Relaxed structures from a DFT study of interstitial F in amorphous In-Ga-Zn oxide (In:Ga:Zn = 3:2:1)

They can include metastable forms and reference structures, such as a clean host or a free molecule. Learned potentials proposed many of the starting structures, and made any amorphous part.

A periodic cell (FGa24In36O102Zn12, charge -1), relaxed in r2SCAN:
175
Lattice="13.0773 0 0 0 13.0773 0 0 0 13.0773" pbc="T T T"
O 7.25 1.145 0.002
In 1.625 0.619 0.068
In 1.057 3.918 0.297
O 5.304 6.74 0.464
In 10.563 9.369 0.544
O 0.883 10.46 0.529
Ga 11.796 1.289 0.708
In 8.688 12.818 0.825
In 8.932 5.164 0.897
O 12.557 8.199 0.937
O 2.916 4.808 1.047
O 3.174 8.929 1.044
O 2.792 12.355 1.232
O 7.629 11.125 1.346
O 1.892 2.218 1.362
O 13.075 0.204 1.529
O 4.876 1.429 1.457
Zn 7.681 8.471 1.491
Ga 1.241 8.778 1.554
In 6.801 2.419 1.682
O 5.4 4.033 1.784
O 10.95 10.897 2.023
O 11.318 2.443 2.081
O 0.236 4.596 2.106
O 10.435 5.869 2.122
O 7.83 6.607 2.137
In 12.381 6.465 2.222
In 3.62 2.948 2.313
O 8.468 3.621 2.277
O 6.058 9.227 2.348
In 12.951 11.35 2.284
O 1.377 7.072 2.398
O 9.515 8.687 2.422
Zn 4.252 12.874 2.362
In 5.931 5.923 2.477
O 8.861 0.759 2.564
Ga 2.644 5.77 2.618
Ga 4.304 8.645 2.577
Ga 9.67 2.373 2.874
Zn 1.292 0.839 2.999
O 4.149 6.845 3.098
O 0.805 9.669 3.137
Ga 6.81 10.86 3.126
Ga 12.592 3.317 3.155
O 5.849 12.464 3.307
Ga 10.033 10.131 3.474
O 3.176 1.019 3.59
In 9.463 6.898 3.735
O 6.589 2.258 3.827
O 2.938 4.325 3.853
O 8.597 11.166 3.942
O 3.697 9.558 4.05
O 0.583 2.211 4.103
O 0.725 12.239 4.113
O 11.813 7.073 4.197
O 6.269 5.142 4.407
Zn 9.272 13.05 4.356
Ga 6.277 0.649 4.609
O 11.691 3.962 4.568
Zn 12.833 8.711 4.606
Zn 2.034 10.568 4.578
O 9.366 2.351 4.671
O 11.104 0.331 4.771
In 7.805 3.79 4.801
O 11.206 9.812 4.829
O 6.316 10.4 4.989
Zn 1.805 3.337 5.11
O 9.239 5.376 5.176
Ga 3.292 0.479 5.325
O 8.753 8.247 5.354
Ga 4.911 9.343 5.465
Ga 12.635 12.729 5.465
O 7.717 0.03 5.648
In 4.738 5.758 5.596
O 5.716 7.668 5.627
In 11.104 2.297 5.841
In 11.793 5.587 5.798
O 3 11.842 5.808
O 4.975 0.935 5.881
O 1.071 9.426 5.894
Zn 7.855 10.986 5.92
O 2.921 6.439 6.096
O 2.462 1.775 6.417
Ga 7.328 7.908 6.486
In 10.326 9.036 6.601
O 12.682 1.124 6.785
O 0.903 3.768 6.802
O 0.224 6.58 6.78
Zn 2.383 8.13 6.77
O 8.027 3.305 6.928
O 12.496 11.592 6.892
O 3.918 9.44 7.038
O 9.322 10.809 7.104
O 10.971 3.911 7.205
O 4.897 4.307 7.201
O 10.76 6.959 7.234
Zn 1.711 5.427 7.252
In 7.993 1.114 7.413
In 9.348 5.286 7.365
Ga 0.494 10.173 7.543
Ga 3.567 11.33 7.497
O 10.079 1.201 7.614
Ga 0.949 2.107 7.583
In 4.216 2.16 7.571
O 7.625 6.409 7.585
O 7.111 9.206 7.78
O 11.929 9.234 8.032
Zn 6.601 3.67 8.101
Ga 12.528 7.42 8.229
O 6.125 1.652 8.307
In 11.362 12.697 8.305
O 1.239 8.471 8.395
O 5.195 11.248 8.386
O 3.676 0.181 8.533
O 2.02 10.993 8.484
O 7.626 12.678 8.897
In 10.375 2.772 9.046
O 2.378 5.889 8.958
In 8.381 10.601 9.019
Ga 5.594 12.947 9.002
O 5.29 7.191 9.081
In 5.412 9.287 9.124
In 4.325 5.237 9.181
O 0.954 1.424 9.321
O 3.602 3.184 9.271
Ga 6.984 6.57 9.306
O 9.676 4.819 9.456
F 12.938 11.744 9.471
O 6.474 4.754 9.667
O 10.291 11.513 9.673
O 9.562 8.937 9.752
O 12.519 6.63 9.922
Zn 11.296 9.787 9.899
In 2 12.715 9.874
O 12.117 3.339 10.039
O 8.529 2.455 10.094
In 2.026 9.207 10.142
O 11.195 0.802 10.228
O 6.93 9.955 10.468
O 5.827 0.151 10.785
Ga 12.758 1.73 10.772
In 1.63 5.586 10.802
In 7.779 0.761 10.881
In 11.373 5.098 10.876
O 7.927 6.708 10.851
O 4.04 9.129 10.878
O 13 9.459 10.858
Ga 3.283 2.62 10.956
In 8.184 4.398 11.001
O 3.895 5.626 11.294
Ga 8.996 8.123 11.268
O 2.091 11.042 11.272
O 1.804 3.586 11.439
Ga 10.517 12.403 11.369
O 3.012 0.819 11.508
O 1.831 7.595 11.677
O 0.365 12.939 11.653
O 8.609 12.122 11.795
In 12.728 7.648 11.93
Ga 0.159 11.036 11.923
O 4.756 2.804 12.026
O 9.919 4.624 12.24
In 3.924 7.533 12.239
O 10.621 7.783 12.171
O 11.346 10.952 12.247
O 13.056 5.51 12.265
In 6.973 10.702 12.38
In 5.048 0.709 12.583
O 12.852 2.244 12.613
In 5.094 4.699 12.808
O 8.405 9.07 12.812
O 7.227 4.402 12.855
O 5.144 11.585 12.948
O 10.431 0.475 12.955
In 3.242 10.785 12.999

A periodic cell (FGa24In36O102Zn12, charge -1), relaxed in HSE06:
175
Lattice="13.0773 0 0 0 13.0773 0 0 0 13.0773" pbc="T T T"
O 7.234 1.169 0.013
In 1.63 0.608 0.065
In 1.04 3.908 0.288
O 5.289 6.738 0.461
In 10.569 9.367 0.548
O 0.874 10.461 0.536
Ga 11.8 1.282 0.711
In 8.666 12.856 0.812
In 8.939 5.163 0.891
O 12.57 8.177 0.93
O 2.884 4.804 1.049
O 3.171 8.945 1.037
O 2.81 12.356 1.206
O 1.879 2.212 1.339
O 7.624 11.163 1.333
O 0.003 0.193 1.524
O 4.86 1.443 1.459
Zn 7.676 8.445 1.492
Ga 1.239 8.776 1.555
In 6.776 2.423 1.693
O 5.394 4.038 1.762
O 10.979 10.848 2.035
O 11.313 2.427 2.088
O 0.174 4.594 2.06
O 10.421 5.888 2.123
O 7.811 6.584 2.148
O 8.469 3.591 2.208
In 12.372 6.47 2.229
In 3.591 2.972 2.266
O 6.057 9.245 2.324
In 12.958 11.346 2.285
O 1.371 7.069 2.403
O 9.506 8.672 2.426
Zn 4.238 12.898 2.376
In 5.919 5.905 2.492
O 8.883 0.742 2.566
Ga 2.646 5.779 2.612
Ga 4.309 8.652 2.559
Ga 9.655 2.367 2.86
Zn 1.274 0.84 3.006
Ga 12.571 3.331 3.148
O 4.153 6.854 3.068
O 0.811 9.673 3.135
Ga 6.811 10.868 3.112
O 5.845 12.466 3.312
Ga 10.031 10.108 3.474
O 3.154 1.012 3.596
In 9.451 6.886 3.739
O 6.626 2.25 3.822
O 2.91 4.314 3.816
O 8.602 11.154 3.929
O 3.706 9.555 4.037
O 0.573 2.23 4.079
O 0.694 12.238 4.12
O 11.824 7.064 4.2
Zn 9.275 13.037 4.344
O 6.23 5.107 4.415
Ga 6.28 0.651 4.608
O 11.718 3.981 4.588
Zn 12.832 8.722 4.598
Zn 2.039 10.563 4.591
O 9.377 2.392 4.653
O 11.086 0.344 4.8
In 7.79 3.783 4.827
O 11.194 9.795 4.834
O 6.323 10.386 4.973
Zn 1.801 3.328 5.1
O 9.193 5.376 5.168
Ga 3.298 0.485 5.33
O 8.758 8.236 5.364
Ga 4.915 9.339 5.45
Ga 12.618 12.74 5.477
O 7.721 0.032 5.643
O 5.73 7.669 5.633
In 4.769 5.769 5.653
In 11.095 2.309 5.835
In 11.826 5.599 5.806
O 3.012 11.85 5.81
O 4.977 0.959 5.866
O 1.059 9.437 5.908
Zn 7.862 10.983 5.898
O 2.948 6.437 6.119
O 2.475 1.77 6.43
Ga 7.335 7.918 6.499
In 10.329 9.027 6.6
O 12.679 1.148 6.768
O 0.935 3.764 6.81
O 0.237 6.575 6.808
Zn 2.377 8.135 6.775
O 8.024 3.285 6.931
O 12.485 11.617 6.915
O 3.911 9.446 7.007
O 9.303 10.772 7.106
O 10.96 3.912 7.193
O 4.905 4.31 7.227
O 10.772 6.954 7.208
In 9.359 5.297 7.346
Zn 1.729 5.426 7.273
In 7.992 1.096 7.409
Ga 3.557 11.307 7.496
O 10.072 1.196 7.632
Ga 0.951 2.101 7.577
In 4.216 2.15 7.589
O 7.645 6.414 7.584
Ga 0.485 10.188 7.554
O 7.1 9.196 7.805
O 11.928 9.232 8.03
Zn 6.605 3.647 8.12
Ga 12.536 7.431 8.236
O 6.129 1.637 8.289
In 11.352 12.699 8.329
O 1.242 8.488 8.411
O 5.153 11.229 8.434
O 3.685 0.188 8.542
O 2.007 11.015 8.482
O 7.607 12.669 8.891
In 10.36 2.779 9.028
O 2.392 5.864 8.986
In 8.38 10.592 9.02
Ga 5.586 12.935 9.01
O 5.304 7.188 9.082
In 4.343 5.236 9.194
In 5.427 9.281 9.161
O 0.949 1.405 9.313
O 3.644 3.18 9.293
Ga 6.997 6.569 9.297
O 9.683 4.815 9.434
F 12.912 11.707 9.485
O 6.494 4.759 9.668
O 10.27 11.52 9.673
O 9.562 8.953 9.767
O 12.478 6.65 9.922
Zn 11.299 9.799 9.905
In 2.016 12.715 9.882
O 12.093 3.313 10.029
O 8.547 2.462 10.12
O 11.202 0.777 10.238
In 2.017 9.198 10.162
O 6.935 9.977 10.48
O 5.821 0.217 10.775
Ga 12.753 1.713 10.765
In 11.39 5.082 10.848
In 1.671 5.578 10.83
O 7.946 6.724 10.83
In 7.769 0.775 10.867
O 4.031 9.098 10.869
O 13.008 9.446 10.881
Ga 3.296 2.623 10.972
In 8.211 4.423 10.989
O 3.917 5.626 11.298
Ga 9.003 8.133 11.276
O 2.105 11.031 11.274
O 1.816 3.584 11.447
Ga 10.509 12.399 11.376
O 3.017 0.823 11.514
O 0.39 12.926 11.65
O 1.836 7.581 11.681
O 8.596 12.159 11.793
In 12.724 7.631 11.926
Ga 0.161 11.03 11.931
O 4.749 2.812 12.059
O 9.932 4.686 12.222
O 13.068 5.499 12.223
In 3.925 7.527 12.239
O 10.628 7.819 12.181
O 11.344 10.949 12.239
In 6.99 10.71 12.388
In 5.05 0.714 12.589
O 12.843 2.23 12.601
O 7.247 4.452 12.823
In 5.138 4.711 12.789
O 8.399 9.072 12.821
O 5.149 11.588 12.898
O 10.435 0.458 12.972
In 3.257 10.79 12.993
